Relaxed structures from a DFT study of N on S's site in free-standing monolayer PdS2 (pentagonal)

They can include metastable forms and reference structures, such as a clean host or a free molecule. Learned potentials proposed many of the starting structures, and made any amorphous part.

A slab (NPd24S47, charge +2, net moment 1 μB), relaxed in r2SCAN+rVV10:
72
Lattice="16.2222 11.0517 0 -16.2222 11.0517 0 0 0 17" pbc="T T F"
S -13.547 9.511 7.719
S 13.459 9.511 7.824
S 4.28 17.794 7.809
S 2.667 3.978 7.932
S -6.52 6.738 7.899
S -1.126 6.734 7.933
S 4.262 6.752 7.933
S 9.682 6.753 7.884
S -8.124 9.516 7.87
S -2.711 9.515 7.909
S 2.672 9.513 7.939
S 8.081 9.514 7.893
S -12.011 12.271 7.905
S -6.543 12.276 7.897
S -1.123 12.301 7.931
S 4.267 12.284 7.917
S 9.689 12.288 7.888
S -8.137 15.038 7.89
S 8.112 15.04 7.908
S -2.71 15.07 7.904
S 2.675 15.056 7.913
S -2.69 3.932 7.983
S -1.114 17.889 7.958
S -1.062 1.125 8.448
Pd -11.402 8.904 8.437
Pd -14.191 11.653 8.388
Pd -0.557 20.083 8.411
Pd 4.815 3.368 8.546
Pd -8.683 6.142 8.516
Pd 7.534 6.138 8.537
Pd -5.979 8.898 8.527
Pd 10.235 8.906 8.525
N -16.192 11.046 8.504
Pd -8.705 11.664 8.509
Pd -3.276 11.677 8.549
Pd 7.537 11.67 8.537
Pd -5.983 14.432 8.524
Pd 4.831 14.441 8.537
Pd 2.131 17.23 8.509
Pd -3.271 6.118 8.571
Pd 2.123 6.13 8.588
Pd -0.574 8.9 8.58
Pd 4.827 8.905 8.567
Pd 12.983 11.624 8.608
Pd 2.123 11.676 8.57
Pd 10.253 14.427 8.573
Pd -0.571 14.467 8.568
Pd -3.267 17.226 8.559
Pd -0.525 3.314 8.666
S -9.264 8.295 9.121
S -10.865 11.035 9.138
S 5.378 16.604 9.136
S 1.578 19.43 9.075
S -5.429 5.533 9.219
S -0.022 5.518 9.235
S 5.391 5.518 9.188
S -3.832 8.284 9.181
S 1.573 8.293 9.237
S 6.984 8.292 9.185
S -5.428 11.053 9.173
S -0.025 11.066 9.22
S 5.39 11.062 9.186
S 10.781 11.055 9.17
S -9.251 13.808 9.163
S -3.832 13.836 9.177
S 1.574 13.84 9.213
S 6.981 13.824 9.176
S -5.42 16.586 9.161
S 0.003 16.637 9.215
S -3.832 19.37 9.177
S 1.632 2.721 9.252
S -3.824 2.751 9.281

A slab (NPd24S47, charge +1), relaxed in r2SCAN+rVV10:
72
Lattice="16.2222 11.0517 0 -16.2222 11.0517 0 0 0 17" pbc="T T F"
S -13.544 9.51 7.734
S 13.46 9.505 7.833
S 4.283 17.788 7.819
S 2.673 3.981 7.936
S -6.527 6.743 7.885
S -1.128 6.739 7.931
S 4.265 6.749 7.929
S 9.68 6.753 7.884
S -8.128 9.515 7.86
S -2.713 9.516 7.91
S 2.677 9.518 7.936
S 8.077 9.508 7.885
S -12.008 12.265 7.917
S -6.546 12.277 7.891
S -1.125 12.302 7.941
S 4.269 12.281 7.912
S 9.681 12.292 7.875
S -8.139 15.036 7.884
S 8.106 15.037 7.895
S -2.713 15.067 7.918
S 2.677 15.057 7.923
S -2.691 3.934 7.974
S -1.114 17.887 7.978
S -1.062 1.124 8.44
Pd -11.399 8.9 8.446
Pd -14.191 11.652 8.399
Pd -0.555 20.082 8.423
Pd -8.684 6.141 8.516
Pd 7.533 6.137 8.539
Pd -5.982 8.9 8.528
Pd 10.231 8.906 8.527
N -16.19 11.045 8.511
Pd -8.705 11.664 8.513
Pd 7.536 11.668 8.534
Pd -5.987 14.432 8.533
Pd 4.833 14.439 8.542
Pd 2.133 17.229 8.527
Pd 4.818 3.366 8.552
Pd -3.274 6.119 8.562
Pd 2.124 6.131 8.59
Pd -0.573 8.901 8.582
Pd 4.83 8.904 8.567
Pd 12.981 11.623 8.6
Pd -3.279 11.675 8.554
Pd 2.125 11.676 8.58
Pd 10.248 14.429 8.565
Pd -0.571 14.466 8.581
Pd -3.27 17.223 8.57
Pd -0.526 3.315 8.659
S -9.26 8.295 9.136
S 1.58 19.429 9.09
S 1.629 2.724 9.25
S -5.435 5.536 9.209
S -0.023 5.517 9.229
S 5.393 5.516 9.198
S -3.837 8.281 9.18
S 1.577 8.295 9.238
S 6.983 8.291 9.196
S -10.859 11.029 9.154
S -5.434 11.055 9.183
S -0.023 11.063 9.227
S 5.392 11.061 9.197
S 10.779 11.06 9.159
S -9.248 13.81 9.176
S -3.839 13.83 9.191
S 1.576 13.84 9.228
S 6.983 13.822 9.185
S -5.425 16.587 9.175
S 0.006 16.632 9.23
S 5.383 16.6 9.154
S -3.839 19.368 9.183
S -3.829 2.748 9.266

A slab (NPd24S47, net moment 1 μB), relaxed in r2SCAN+rVV10:
72
Lattice="16.2222 11.0517 0 -16.2222 11.0517 0 0 0 17" pbc="T T F"
S -13.533 9.512 7.715
S 13.464 9.52 7.843
S 4.277 17.794 7.832
S -2.701 3.954 7.93
S -6.53 6.745 7.909
S -1.115 6.744 7.947
S -8.129 9.516 7.892
S -2.713 9.521 7.931
S -12.005 12.281 7.929
S -6.548 12.284 7.931
S 9.683 12.275 7.928
S 8.103 15.036 7.92
S -2.713 15.068 7.945
S 2.676 15.054 7.943
S -1.053 1.131 8.033
S 2.667 3.98 7.987
S 4.262 6.748 7.997
S 9.676 6.756 7.951
S 2.676 9.514 7.998
S 8.085 9.512 7.961
S -1.123 12.302 7.969
S 4.268 12.276 7.963
S -8.141 15.041 7.95
S -1.127 17.881 7.964
N -16.185 11.038 8.446
Pd -14.192 11.647 8.36
Pd -0.563 20.08 8.397
Pd -8.686 6.142 8.539
Pd -11.4 8.904 8.457
Pd -8.705 11.663 8.549
Pd 2.126 17.232 8.527
Pd -0.546 3.319 8.586
Pd 4.811 3.367 8.605
Pd -3.268 6.125 8.558
Pd 2.115 6.127 8.644
Pd 7.53 6.138 8.609
Pd -5.983 8.901 8.554
Pd -0.577 8.904 8.609
Pd 4.827 8.904 8.632
Pd 10.24 8.91 8.591
Pd 12.986 11.637 8.577
Pd -3.278 11.676 8.579
Pd 2.122 11.677 8.626
Pd 7.535 11.67 8.593
Pd -5.985 14.434 8.583
Pd 4.83 14.438 8.572
Pd 10.251 14.421 8.573
Pd -0.571 14.466 8.604
Pd -3.271 17.224 8.593
S 1.567 19.436 9.059
S 1.564 2.683 9.221
S -3.812 2.751 9.231
S -5.418 5.525 9.207
S -0.037 5.499 9.25
S -9.264 8.295 9.162
S -3.835 8.281 9.199
S -10.866 11.033 9.169
S -5.43 11.053 9.21
S 10.806 11.062 9.214
S -9.256 13.802 9.226
S -3.834 13.83 9.221
S 6.981 13.83 9.219
S -5.419 16.588 9.229
S -0.003 16.64 9.233
S 5.378 16.604 9.168
S -3.816 19.375 9.207
S 5.387 5.515 9.266
S 1.56 8.288 9.285
S 6.98 8.292 9.262
S -0.029 11.065 9.264
S 5.389 11.063 9.257
S 1.574 13.844 9.254

A slab (NPd24S47, charge +1), relaxed in HSE06:
72
Lattice="16.2796 11.0471 0 -16.2796 11.0471 0 0 0 17" pbc="T T F"
S -13.593 9.514 7.752
S 13.51 9.497 7.84
S 4.287 17.782 7.826
S 2.688 3.983 7.934
S -6.56 6.739 7.898
S -1.143 6.734 7.93
S 4.271 6.747 7.925
S 9.706 6.749 7.887
S -8.154 9.511 7.874
S -2.718 9.51 7.912
S 2.693 9.515 7.931
S 8.113 9.503 7.885
S -12.064 12.257 7.929
S -6.582 12.27 7.899
S -1.139 12.295 7.936
S 4.276 12.277 7.909
S 9.711 12.289 7.881
S -8.164 15.028 7.889
S 8.145 15.03 7.907
S -2.722 15.057 7.916
S 2.692 15.051 7.92
S -2.691 3.929 7.99
S -1.124 17.877 7.971
Pd -11.445 8.898 8.441
Pd -14.243 11.652 8.407
Pd -0.566 20.067 8.423
N 0.018 0.01 8.513
S -1.066 1.119 8.477
Pd 4.832 3.367 8.536
Pd -8.717 6.139 8.508
Pd 7.558 6.134 8.523
Pd -6.006 8.896 8.52
Pd 4.846 8.902 8.546
Pd 10.265 8.901 8.512
Pd -8.74 11.66 8.509
Pd -3.294 11.67 8.537
Pd 7.562 11.662 8.517
Pd -6.011 14.425 8.519
Pd 4.848 14.434 8.526
Pd 2.137 17.22 8.511
Pd -3.288 6.116 8.554
Pd 2.13 6.134 8.571
Pd -0.576 8.898 8.561
Pd 13.029 11.615 8.595
Pd 2.13 11.673 8.559
Pd 10.286 14.422 8.564
Pd -0.578 14.458 8.562
Pd -3.283 17.213 8.551
Pd -0.527 3.316 8.653
S -9.305 8.292 9.112
S -10.897 11.026 9.135
S 10.829 11.055 9.124
S -9.292 13.809 9.149
S -5.437 16.58 9.143
S 5.406 16.594 9.125
S 1.568 19.414 9.066
S -3.844 2.742 9.248
S 1.632 2.74 9.227
S -5.448 5.537 9.19
S -0.018 5.518 9.195
S 5.414 5.517 9.161
S -3.858 8.279 9.152
S 1.576 8.296 9.199
S 6.999 8.289 9.16
S -5.448 11.052 9.155
S -0.019 11.06 9.189
S 5.416 11.059 9.159
S -3.862 13.825 9.157
S 1.571 13.835 9.19
S 6.998 13.815 9.155
S 0.008 16.625 9.196
S -3.864 19.356 9.154

A slab (NPd24S47, net moment 1 μB), relaxed in HSE06:
72
Lattice="16.2796 11.0471 0 -16.2796 11.0471 0 0 0 17" pbc="T T F"
S -13.579 9.509 7.747
S 4.281 17.788 7.849
S -6.561 6.741 7.923
S -8.154 9.512 7.908
S -2.719 9.515 7.944
S 13.521 9.514 7.859
S -12.059 12.272 7.95
S -6.581 12.277 7.945
S 9.711 12.269 7.937
S 8.138 15.028 7.931
S -2.703 3.951 7.952
S 2.683 3.977 7.992
S -1.129 6.74 7.957
S 4.271 6.745 7.999
S 9.703 6.75 7.96
S 2.692 9.51 8
S 8.12 9.506 7.966
S -1.137 12.296 7.978
S 4.275 12.271 7.969
S -8.164 15.032 7.961
S 2.693 15.046 7.952
S -2.719 15.06 7.959
S -1.139 17.874 7.983
S -1.058 1.126 8.081
Pd -14.247 11.641 8.378
Pd -0.564 20.071 8.412
Pd -8.718 6.139 8.534
Pd -11.443 8.902 8.461
N -16.243 11.034 8.466
Pd -8.738 11.658 8.548
Pd 2.131 17.222 8.525
Pd -0.547 3.322 8.592
Pd 4.827 3.366 8.598
Pd -3.281 6.122 8.558
Pd 2.123 6.126 8.63
Pd 7.556 6.135 8.599
Pd -6.006 8.897 8.55
Pd -0.58 8.9 8.6
Pd 4.844 8.9 8.618
Pd 10.275 8.904 8.579
Pd 13.029 11.628 8.578
Pd -3.292 11.671 8.574
Pd 2.128 11.671 8.614
Pd 7.562 11.665 8.582
Pd -6.008 14.428 8.578
Pd 4.846 14.432 8.564
Pd 10.286 14.415 8.569
Pd -0.576 14.459 8.598
Pd -3.285 17.216 8.589
S -9.305 8.292 9.143
S 5.403 16.597 9.145
S 1.565 19.418 9.054
S -3.836 2.748 9.215
S 1.567 2.696 9.205
S -5.433 5.523 9.187
S -0.027 5.502 9.225
S 5.411 5.515 9.236
S -3.858 8.279 9.178
S 6.997 8.29 9.233
S -10.9 11.031 9.154
S -5.444 11.049 9.189
S -0.022 11.061 9.236
S 5.415 11.059 9.227
S 10.85 11.056 9.187
S -9.297 13.799 9.205
S -3.856 13.825 9.2
S 1.571 13.838 9.227
S 6.998 13.824 9.193
S -5.434 16.581 9.206
S 0.001 16.631 9.213
S -3.84 19.367 9.184
S 1.56 8.286 9.253

A slab (NPd24S47, charge -1), relaxed in r2SCAN+rVV10:
72
Lattice="16.2222 11.0517 0 -16.2222 11.0517 0 0 0 17" pbc="T T F"
S -13.542 9.51 7.707
S 13.5 9.546 7.803
S 4.264 17.803 7.811
S -0.999 1.097 7.863
S -2.703 3.96 7.867
S -6.532 6.748 7.868
S -1.096 6.745 7.939
S 9.673 6.756 7.938
S -8.133 9.517 7.862
S -2.71 9.522 7.902
S -12.027 12.29 7.93
S -6.55 12.29 7.902
S -1.119 12.302 7.942
S 9.685 12.26 7.91
S -8.145 15.045 7.948
S 8.094 15.034 7.874
S -2.708 15.074 7.91
S 2.673 15.052 7.917
S -1.123 17.888 7.921
S 2.642 3.965 8.041
S 4.257 6.742 8.016
S 2.673 9.509 8.007
S 8.088 9.511 7.959
S 4.266 12.269 7.954
Pd -11.403 8.91 8.438
Pd -14.216 11.632 8.376
Pd -0.555 20.086 8.385
Pd -8.687 6.142 8.5
Pd -3.258 6.129 8.515
Pd -5.984 8.903 8.515
Pd -8.706 11.661 8.525
Pd -3.276 11.678 8.544
Pd 13.013 11.659 8.529
Pd 4.826 14.435 8.544
Pd 10.25 14.411 8.521
Pd 2.118 17.231 8.507
Pd -0.567 3.298 8.565
Pd 4.801 3.363 8.623
Pd 7.529 6.137 8.612
Pd -0.58 8.909 8.597
Pd 4.824 8.9 8.64
Pd 10.247 8.913 8.575
N -16.212 11.051 8.581
Pd 2.12 11.676 8.62
Pd 7.535 11.67 8.58
Pd -5.982 14.438 8.56
Pd -0.57 14.467 8.575
Pd -3.267 17.229 8.551
Pd 2.107 6.124 8.676
S -5.408 5.516 9.144
S -9.261 8.294 9.135
S -10.866 11.035 9.146
S 5.377 16.604 9.13
S 1.568 19.43 9.053
S 1.517 2.643 9.246
S -3.802 2.766 9.167
S -3.837 8.282 9.163
S -5.427 11.053 9.171
S 10.825 11.06 9.191
S -9.259 13.794 9.216
S -3.829 13.833 9.185
S 1.572 13.847 9.232
S 6.981 13.836 9.184
S -5.412 16.591 9.205
S -0.015 16.641 9.202
S -3.792 19.389 9.16
S -0.047 5.494 9.256
S 5.387 5.514 9.284
S 1.549 8.286 9.293
S 6.981 8.291 9.261
S -0.033 11.071 9.252
S 5.389 11.064 9.254

A slab (NPd24S47, charge -1, net moment 2 μB), relaxed in r2SCAN+rVV10:
72
Lattice="16.2222 11.0517 0 -16.2222 11.0517 0 0 0 17" pbc="T T F"
S -13.532 9.512 7.701
S 13.451 9.516 7.787
S 4.28 17.797 7.822
S -2.708 3.945 7.902
S -6.53 6.739 7.871
S -1.116 6.743 7.946
S 9.669 6.749 7.914
S -8.129 9.517 7.858
S -2.718 9.513 7.901
S 8.073 9.512 7.947
S -11.997 12.291 7.931
S -6.548 12.282 7.887
S 9.677 12.266 7.901
S -8.147 15.043 7.933
S 2.676 15.048 7.942
S 8.098 15.033 7.893
S -2.719 15.058 7.902
S 2.665 3.983 7.996
S 4.272 6.757 8.02
S 2.676 9.515 8.017
S -1.124 12.295 7.964
S 4.273 12.278 7.979
S -1.134 17.878 7.953
S -1.057 1.128 8.074
Pd -11.388 8.912 8.438
N -16.18 11.031 8.449
Pd -14.19 11.647 8.352
Pd -0.568 20.079 8.369
Pd -8.684 6.143 8.511
Pd -3.27 6.118 8.537
Pd -5.986 8.897 8.514
Pd -8.701 11.663 8.525
Pd -5.991 14.431 8.547
Pd 10.245 14.415 8.54
Pd 2.127 17.231 8.51
Pd -0.55 3.319 8.577
Pd 4.823 3.375 8.607
Pd 7.53 6.139 8.603
Pd -0.581 8.9 8.603
Pd 4.835 8.911 8.65
Pd 10.23 8.903 8.553
Pd 12.979 11.628 8.554
Pd -3.281 11.667 8.551
Pd 2.124 11.679 8.638
Pd 7.534 11.672 8.587
Pd 4.838 14.444 8.569
Pd -0.573 14.458 8.587
Pd -3.277 17.212 8.555
Pd 2.121 6.133 8.659
S 1.569 19.438 9.036
S -9.254 8.295 9.135
S -3.821 19.37 9.146
S -3.821 2.747 9.196
S 1.569 2.691 9.222
S -5.43 5.517 9.179
S -0.037 5.502 9.236
S -3.842 8.278 9.163
S -10.856 11.034 9.157
S -5.443 11.048 9.178
S 10.788 11.05 9.196
S -9.246 13.798 9.218
S -3.839 13.826 9.177
S 6.989 13.834 9.208
S -5.434 16.582 9.202
S -0.004 16.633 9.201
S 5.381 16.61 9.157
S 5.394 5.52 9.283
S 1.559 8.295 9.299
S 6.99 8.292 9.264
S -0.032 11.062 9.254
S 5.393 11.07 9.277
S 1.574 13.851 9.256

A slab (NPd24S47, charge -1), relaxed in HSE06:
72
Lattice="16.2796 11.0471 0 -16.2796 11.0471 0 0 0 17" pbc="T T F"
S -13.585 9.5 7.739
S 13.567 9.55 7.829
S 4.269 17.796 7.831
S -0.998 1.084 7.884
S -2.712 3.958 7.878
S -6.563 6.744 7.882
S -1.11 6.74 7.944
S -8.156 9.512 7.88
S -2.717 9.517 7.918
S -6.582 12.285 7.923
S 9.714 12.254 7.924
S 2.692 15.042 7.931
S 8.13 15.027 7.889
S -2.712 15.068 7.936
S 2.654 3.954 8.047
S 4.266 6.737 8.027
S 9.7 6.753 7.956
S 2.691 9.503 8.015
S 8.125 9.507 7.975
S -12.079 12.282 7.951
S -1.134 12.295 7.96
S 4.274 12.264 7.968
S -8.168 15.036 7.966
S -1.137 17.884 7.954
Pd -11.444 8.908 8.443
Pd -14.277 11.618 8.392
Pd -0.548 20.091 8.412
Pd -8.718 6.139 8.497
Pd -3.271 6.124 8.508
Pd -6.006 8.899 8.514
Pd -8.739 11.657 8.526
Pd -3.29 11.673 8.546
Pd 13.064 11.658 8.536
Pd 4.845 14.429 8.542
Pd 10.286 14.406 8.517
Pd 2.125 17.22 8.509
Pd -0.576 3.291 8.559
Pd 4.814 3.36 8.622
Pd 7.555 6.135 8.61
Pd -0.584 8.902 8.588
Pd 4.842 8.896 8.633
Pd 10.287 8.911 8.57
N -16.269 11.05 8.638
Pd 2.127 11.668 8.613
Pd 7.564 11.666 8.578
Pd -6.006 14.433 8.564
Pd -0.573 14.459 8.577
Pd -3.279 17.225 8.559
Pd 2.115 6.117 8.66
S -5.421 5.514 9.123
S -9.3 8.29 9.118
S -3.86 8.278 9.143
S -10.9 11.035 9.132
S 5.403 16.597 9.111
S -3.812 19.389 9.142
S 1.575 19.41 9.054
S 1.508 2.648 9.221
S -3.829 2.769 9.151
S -0.038 5.492 9.223
S 6.999 8.29 9.24
S -5.442 11.049 9.155
S -0.026 11.063 9.227
S 5.416 11.059 9.23
S 10.871 11.057 9.172
S -9.302 13.79 9.199
S -3.851 13.828 9.172
S 1.572 13.838 9.21
S 7 13.83 9.165
S -5.427 16.586 9.191
S -0.01 16.632 9.187
S 5.412 5.513 9.261
S 1.547 8.28 9.26

A slab (NPd24S47, charge -1, net moment 2 μB), relaxed in HSE06:
72
Lattice="16.2796 11.0471 0 -16.2796 11.0471 0 0 0 17" pbc="T T F"
S -13.576 9.508 7.737
S 13.526 9.511 7.822
S 4.283 17.792 7.837
S -6.559 6.731 7.923
S 9.695 6.744 7.861
S -8.154 9.501 7.871
S -2.724 9.509 7.935
S 8.107 9.511 7.91
S -12.051 12.28 7.916
S -6.578 12.267 7.874
S 9.696 12.256 7.938
S -8.165 15.029 7.883
S 2.692 15.047 7.928
S 8.13 15.029 7.917
S -2.714 15.05 7.894
S -2.708 3.943 8.019
S 2.681 3.98 8.018
S -1.122 6.749 8.006
S 4.281 6.752 7.957
S 2.689 9.519 7.985
S -1.134 12.295 7.956
S 4.276 12.273 7.953
S -1.141 17.877 7.965
S -1.063 1.115 8.418
Pd -11.436 8.905 8.442
Pd -14.233 11.636 8.38
Pd -0.553 20.067 8.41
Pd -8.72 6.139 8.526
Pd 7.556 6.132 8.526
Pd -6.009 8.894 8.528
Pd 10.254 8.892 8.52
N -16.209 11.006 8.513
Pd -8.731 11.654 8.493
Pd -3.291 11.67 8.539
Pd -6.011 14.423 8.495
Pd 4.844 14.435 8.546
Pd -3.292 17.203 8.523
Pd 2.132 17.221 8.505
Pd 4.842 3.376 8.562
Pd -3.27 6.124 8.603
Pd 2.139 6.148 8.636
Pd -0.582 8.913 8.602
Pd 4.846 8.904 8.583
Pd 13.01 11.599 8.648
Pd 2.129 11.681 8.598
Pd 7.546 11.666 8.56
Pd 10.271 14.402 8.571
Pd -0.574 14.458 8.562
Pd -0.524 3.331 8.688
S 1.574 19.413 9.046
S -9.3 8.295 9.123
S -10.888 11.038 9.119
S -5.45 11.053 9.14
S -9.281 13.798 9.143
S -3.861 13.829 9.133
S -5.451 16.575 9.116
S 5.399 16.597 9.135
S -3.849 19.351 9.109
S -5.441 5.511 9.194
S 5.421 5.525 9.196
S -3.865 8.293 9.181
S 6.999 8.282 9.175
S 10.787 11.022 9.202
S -0.019 11.076 9.223
S 5.402 11.057 9.219
S 1.57 13.845 9.206
S 6.99 13.823 9.175
S 0 16.624 9.181
S 1.618 2.697 9.255
S -3.864 2.753 9.25
S 0.004 5.541 9.263
S 1.567 8.306 9.252

A slab (NPd24S47, charge -2, net moment 1 μB), relaxed in r2SCAN+rVV10:
72
Lattice="16.2222 11.0517 0 -16.2222 11.0517 0 0 0 17" pbc="T T F"
S 13.239 9.413 7.345
S -1.203 17.773 7.53
S -2.754 14.975 7.69
S 9.623 6.713 7.759
S 8.018 9.525 7.823
S 15.323 11.408 7.76
S 9.658 12.246 7.761
S 8.122 15.057 7.839
S 4.199 17.927 7.814
S -6.509 6.707 7.914
S -8.15 9.516 7.914
S -2.687 9.456 7.901
S -13.617 9.749 7.85
S -6.555 12.237 7.879
S -1.115 12.248 7.859
S 4.251 12.311 7.915
S -8.181 15.031 7.924
S 2.658 15.123 7.859
Pd -0.796 20.056 7.903
S -2.453 3.842 8.06
S -1.019 6.692 8.062
S 4.293 6.795 8.092
S 2.679 9.541 8.073
S -11.978 12.35 8.083
S 2.738 4.076 8.187
Pd 12.988 11.472 8.293
Pd -3.33 17.145 8.259
Pd 10.179 8.866 8.372
Pd 10.298 14.355 8.433
Pd -0.596 14.451 8.404
Pd 2.031 17.318 8.371
Pd -8.696 6.15 8.49
Pd -5.984 8.857 8.546
Pd -11.466 8.998 8.545
Pd -3.274 11.627 8.483
Pd 7.517 11.692 8.48
Pd -6.005 14.4 8.465
Pd 4.811 14.495 8.471
Pd -3.178 6.041 8.579
Pd 7.53 6.15 8.574
Pd -8.692 11.659 8.601
Pd 2.113 11.726 8.601
Pd -14.193 11.947 8.638
Pd 4.887 3.435 8.72
Pd -0.549 8.905 8.661
Pd 4.843 8.957 8.671
Pd 2.171 6.205 8.802
S -3.858 19.3 8.838
N -0.067 1.124 8.915
S -0.122 16.668 8.928
S 1.316 19.525 8.854
Pd -0.313 3.27 8.969
S 10.792 11.011 8.995
S -3.834 13.804 9.044
S -5.438 16.569 9.032
S -3.747 2.588 9.083
S -5.353 5.429 9.127
S -3.821 8.218 9.142
S 6.972 13.857 9.107
S 5.336 16.655 9.065
S -9.305 8.292 9.153
S 7.015 8.327 9.216
S -5.414 11.028 9.155
S -0.042 11.101 9.231
S 5.387 11.131 9.234
S 1.545 13.906 9.153
S -10.84 11.082 9.3
S -9.192 13.814 9.297
S 0.022 5.516 9.436
S 5.435 5.582 9.375
S 1.591 8.358 9.419
S 1.839 2.91 9.655

A slab (NPd24S47, charge -2, net moment 3 μB), relaxed in r2SCAN+rVV10:
72
Lattice="16.2222 11.0517 0 -16.2222 11.0517 0 0 0 17" pbc="T T F"
S 13.211 9.384 7.212
S -1.2 17.764 7.466
S 9.634 12.257 7.618
S 9.603 6.694 7.708
S -2.756 14.965 7.651
S 8.119 15.059 7.731
S 4.223 17.929 7.728
S -6.496 6.719 7.83
S 7.99 9.511 7.765
S 15.267 11.363 7.784
S 2.661 15.118 7.822
Pd -0.799 20.037 7.827
S -8.137 9.522 7.882
S -2.674 9.452 7.912
S -13.598 9.784 7.862
S -6.548 12.241 7.865
S -1.111 12.246 7.863
S 4.252 12.297 7.887
S -8.186 15.021 7.969
S -2.437 3.847 8.066
S -1.012 6.7 8.133
S 2.68 9.533 8.148
S -11.93 12.369 8.149
S 4.297 6.787 8.207
Pd 12.945 11.485 8.16
Pd -3.336 17.149 8.19
S 2.753 4.084 8.346
Pd 10.162 8.861 8.272
Pd 10.285 14.359 8.328
Pd 2.041 17.319 8.307
Pd -8.683 6.146 8.403
Pd 7.516 11.692 8.398
Pd -0.595 14.455 8.371
Pd 4.814 14.486 8.411
Pd -5.979 8.857 8.509
Pd -11.454 8.988 8.516
Pd -3.273 11.628 8.477
Pd -6 14.401 8.46
Pd -3.189 6.043 8.566
Pd 7.538 6.148 8.602
Pd -8.672 11.651 8.614
Pd 2.111 11.728 8.615
N -0.033 1.2 8.733
Pd -0.553 8.915 8.716
Pd 4.849 8.958 8.727
Pd -14.159 11.958 8.678
S -3.865 19.313 8.738
Pd 4.908 3.441 8.848
S 1.304 19.52 8.766
Pd 2.167 6.214 8.927
S 10.762 11.012 8.851
S -0.115 16.674 8.869
S -3.771 2.571 9.014
Pd -0.309 3.3 9.012
S -3.821 13.808 9.031
S 6.989 13.861 9.022
S -5.433 16.575 8.984
S 5.349 16.656 8.974
S -5.372 5.423 9.056
S -3.825 8.211 9.14
S -9.288 8.276 9.101
S -5.411 11.021 9.138
S 1.544 13.918 9.123
S 7.041 8.343 9.22
S 5.408 11.149 9.212
S -10.815 11.06 9.318
S -0.044 11.12 9.256
S -9.154 13.803 9.367
S 0.003 5.534 9.53
S 5.467 5.596 9.481
S 1.581 8.379 9.506
S 1.844 2.916 9.788

A slab (NPd24S47, charge -2, net moment 1 μB), relaxed in r2SCAN+rVV10:
72
Lattice="16.2222 11.0517 0 -16.2222 11.0517 0 0 0 17" pbc="T T F"
S -13.54 9.515 7.664
S -1.002 1.097 7.816
S -2.703 3.954 7.831
S -6.525 6.74 7.822
S -8.136 9.52 7.847
S 13.496 9.545 7.77
S -6.538 12.291 7.849
S 4.27 17.803 7.794
S -1.087 6.737 7.906
S 9.679 6.762 7.928
S -2.698 9.512 7.871
S -12.028 12.301 7.908
S -1.107 12.295 7.913
S 9.688 12.255 7.912
S 2.675 15.047 7.937
S 8.09 15.031 7.904
S -2.7 15.066 7.876
S -1.12 17.889 7.872
S 2.639 3.974 8.038
S 8.079 9.516 8.016
S 4.27 12.271 8
S -8.151 15.056 7.96
S 4.254 6.752 8.059
S 2.672 9.508 8.054
Pd -14.222 11.638 8.334
Pd -0.557 20.092 8.339
Pd -11.404 8.918 8.411
Pd -0.571 3.293 8.534
Pd -8.688 6.149 8.492
Pd -3.252 6.123 8.475
Pd -5.987 8.893 8.481
N -16.216 11.053 8.546
Pd -8.708 11.666 8.495
Pd -3.269 11.67 8.5
Pd 13.017 11.656 8.5
Pd -5.989 14.432 8.537
Pd 10.249 14.405 8.518
Pd -3.26 17.224 8.511
Pd 2.116 17.243 8.48
Pd 4.797 3.368 8.623
Pd 7.525 6.141 8.63
Pd -0.578 8.901 8.592
Pd 10.245 8.91 8.586
Pd 2.11 11.684 8.644
Pd 7.532 11.674 8.619
Pd 4.829 14.444 8.574
Pd -0.568 14.465 8.559
Pd 2.094 6.129 8.689
Pd 4.823 8.907 8.695
S 1.572 19.441 9.017
S -3.791 2.764 9.144
S -5.403 5.519 9.105
S -9.264 8.304 9.117
S -3.831 8.276 9.124
S -10.869 11.043 9.117
S -5.425 11.055 9.116
S -3.821 13.826 9.143
S 5.376 16.62 9.127
S -3.78 19.383 9.132
S 1.514 2.638 9.224
S -0.062 5.482 9.236
S -0.047 11.064 9.238
S 10.837 11.062 9.188
S -9.262 13.794 9.207
S 6.983 13.846 9.222
S -5.402 16.591 9.179
S -0.018 16.647 9.157
S 5.385 5.513 9.306
S 1.549 8.284 9.336
S 6.982 8.293 9.311
S 5.388 11.073 9.304
S 1.578 13.856 9.264

A slab (NPd24S47, charge +1), relaxed in rev-vdW-DF2:
72
Lattice="16.3053 11.1023 0 -16.3053 11.1023 0 0 0 17" pbc="T T F"
S -13.611 9.555 7.727
S 13.527 9.551 7.824
S 4.299 17.872 7.811
S 2.688 4.002 7.925
S -6.567 6.778 7.877
S -1.139 6.774 7.922
S 4.281 6.783 7.919
S 9.723 6.787 7.876
S -8.17 9.562 7.854
S -2.727 9.564 7.902
S 2.692 9.565 7.925
S 8.119 9.555 7.877
S -12.076 12.325 7.909
S -6.586 12.337 7.884
S 4.286 12.341 7.901
S -1.137 12.362 7.93
S 9.725 12.352 7.868
S -8.181 15.108 7.877
S -2.728 15.139 7.908
S 2.692 15.13 7.911
S 8.148 15.11 7.887
S -2.703 3.957 7.966
S -1.126 17.973 7.97
S -1.07 1.131 8.423
Pd -11.46 8.941 8.447
Pd -14.27 11.704 8.396
Pd -0.56 20.179 8.42
Pd -8.731 6.17 8.517
Pd 7.569 6.165 8.54
Pd -6.016 8.941 8.529
Pd 10.281 8.947 8.528
N -16.269 11.092 8.501
Pd -8.754 11.718 8.515
Pd 7.572 11.722 8.534
Pd -6.02 14.499 8.533
Pd 4.855 14.505 8.54
Pd 2.141 17.309 8.525
Pd 4.84 3.382 8.552
Pd -3.293 6.148 8.562
Pd 2.133 6.159 8.589
Pd -0.579 8.943 8.58
Pd 4.852 8.945 8.566
Pd -3.299 11.73 8.554
Pd 2.133 11.731 8.577
Pd 13.042 11.675 8.599
Pd -0.577 14.533 8.579
Pd 10.299 14.496 8.565
Pd -3.29 17.303 8.571
Pd -0.53 3.335 8.66
S -9.313 8.331 9.147
S 1.582 19.514 9.097
S -0.022 5.541 9.239
S 5.421 5.539 9.206
S -5.462 5.56 9.218
S -3.863 8.318 9.189
S 1.579 8.331 9.244
S 7.013 8.327 9.205
S -10.915 11.077 9.165
S -5.462 11.104 9.193
S -0.022 11.112 9.234
S 5.42 11.11 9.205
S 10.834 11.108 9.169
S -9.301 13.871 9.187
S -3.865 13.892 9.2
S 1.579 13.901 9.233
S 7.012 13.883 9.194
S -5.453 16.66 9.185
S 0.007 16.705 9.238
S 5.411 16.673 9.164
S -3.865 19.453 9.194
S 1.635 2.734 9.257
S -3.855 2.759 9.273
